Relaxed structures: MgTl2SiTe4

In MgTl2SiTe4, every Te atom was replaced by S or Se. Each began in the structure of MgTl2SiTe4, and the atoms and the lattice relaxed within its symmetry.

MgTl2SiTe4 (I-42m), relaxed in LDA (Quantum ESPRESSO):
{"group": "I-42m", "cell": {"a": 8.233, "c": 6.84}, "sites": [["Mg", "2a", 0, 0, 0], ["Si", "2b", 0, 0, 0.5], ["Te", "8i", 0.1741, 0.1741, 0.7222], ["Tl", "4c", 0, 0.5, 0]]}

MgTl2SiTe4 (I-42m), relaxed in SCAN+rVV10 (VASP):
{"group": "I-42m", "cell": {"a": 8.48, "c": 6.984}, "sites": [["Mg", "2a", 0, 0, 0], ["Si", "2b", 0, 0, 0.5], ["Te", "8i", 0.1683, 0.1683, 0.721], ["Tl", "4c", 0, 0.5, 0]]}

MgTl2SiS4 (I-42m), unstable to distortion according to a learned potential, relaxed in PBEsol (our DFT code):
{"group": "I-42m", "cell": {"a": 7.687, "c": 6.261}, "sites": [["Mg", "2a", 0, 0, 0], ["S", "8i", 0.156, 0.156, 0.7112], ["Si", "2b", 0, 0, 0.5], ["Tl", "4c", 0, 0.5, 0]]}

MgTl2SiS4 (I-42m), unstable to distortion according to a learned potential, relaxed in r2SCAN (our DFT code):
{"group": "I-42m", "cell": {"a": 7.847, "c": 6.294}, "sites": [["Mg", "2a", 0, 0, 0], ["S", "8i", 0.152, 0.152, 0.7111], ["Si", "2b", 0, 0, 0.5], ["Tl", "4c", 0, 0.5, 0]]}

MgTl2SiS4 (I-42m), unstable to distortion according to a learned potential, relaxed in LDA (Quantum ESPRESSO):
{"group": "I-42m", "cell": {"a": 7.562, "c": 6.185}, "sites": [["Mg", "2a", 0, 0, 0], ["S", "8i", 0.1579, 0.1579, 0.7122], ["Si", "2b", 0, 0, 0.5], ["Tl", "4c", 0, 0.5, 0]]}

MgTl2SiS4 (I-42m), unstable to distortion according to a learned potential, relaxed in SCAN+rVV10 (VASP):
{"group": "I-42m", "cell": {"a": 7.762, "c": 6.257}, "sites": [["Mg", "2a", 0, 0, 0], ["S", "8i", 0.1535, 0.1535, 0.7116], ["Si", "2b", 0, 0, 0.5], ["Tl", "4c", 0, 0.5, 0]]}

MgTl2SiSe4 (I-42m), relaxed in SCAN+rVV10 (VASP):
{"group": "I-42m", "cell": {"a": 8.038, "c": 6.509}, "sites": [["Mg", "2a", 0, 0, 0], ["Se", "8i", 0.1596, 0.1596, 0.7158], ["Si", "2b", 0, 0, 0.5], ["Tl", "4c", 0, 0.5, 0]]}

MgTl2SiSe4 (I-42m), held on the lattice of MgTl2SiTe4, relaxed in HSE06 (our DFT code):
{"group": "I-42m", "cell": {"a": 8.588, "c": 7.022}, "sites": [["Mg", "2a", 0, 0, 0], ["Se", "8i", 0.1468, 0.1468, 0.7098], ["Si", "2b", 0, 0, 0.5], ["Tl", "4c", 0, 0.5, 0]]}

MgTl2SiSe4 (I-42m), held on the lattice of MgTl2SiTe4, relaxed in PBEsol (our DFT code):
{"group": "I-42m", "cell": {"a": 8.347, "c": 6.922}, "sites": [["Mg", "2a", 0, 0, 0], ["Se", "8i", 0.1529, 0.1529, 0.7104], ["Si", "2b", 0, 0, 0.5], ["Tl", "4c", 0, 0.5, 0]]}

MgTl2SiSe4 (I-42m), held on the lattice of MgTl2SiTe4, relaxed in r2SCAN (our DFT code):
{"group": "I-42m", "cell": {"a": 8.603, "c": 7.016}, "sites": [["Mg", "2a", 0, 0, 0], ["Se", "8i", 0.1473, 0.1473, 0.71], ["Si", "2b", 0, 0, 0.5], ["Tl", "4c", 0, 0.5, 0]]}

MgTl2SiSe4 (I-42m), held on the lattice of MgTl2SiTe4, relaxed in LDA (Quantum ESPRESSO):
{"group": "I-42m", "cell": {"a": 8.233, "c": 6.84}, "sites": [["Mg", "2a", 0, 0, 0], ["Se", "8i", 0.1545, 0.1545, 0.7114], ["Si", "2b", 0, 0, 0.5], ["Tl", "4c", 0, 0.5, 0]]}

MgTl2SiSe4 (I-42m), held on the lattice of MgTl2SiTe4, relaxed in SCAN+rVV10 (VASP):
{"group": "I-42m", "cell": {"a": 8.48, "c": 6.984}, "sites": [["Mg", "2a", 0, 0, 0], ["Se", "8i", 0.1493, 0.1493, 0.7109], ["Si", "2b", 0, 0, 0.5], ["Tl", "4c", 0, 0.5, 0]]}
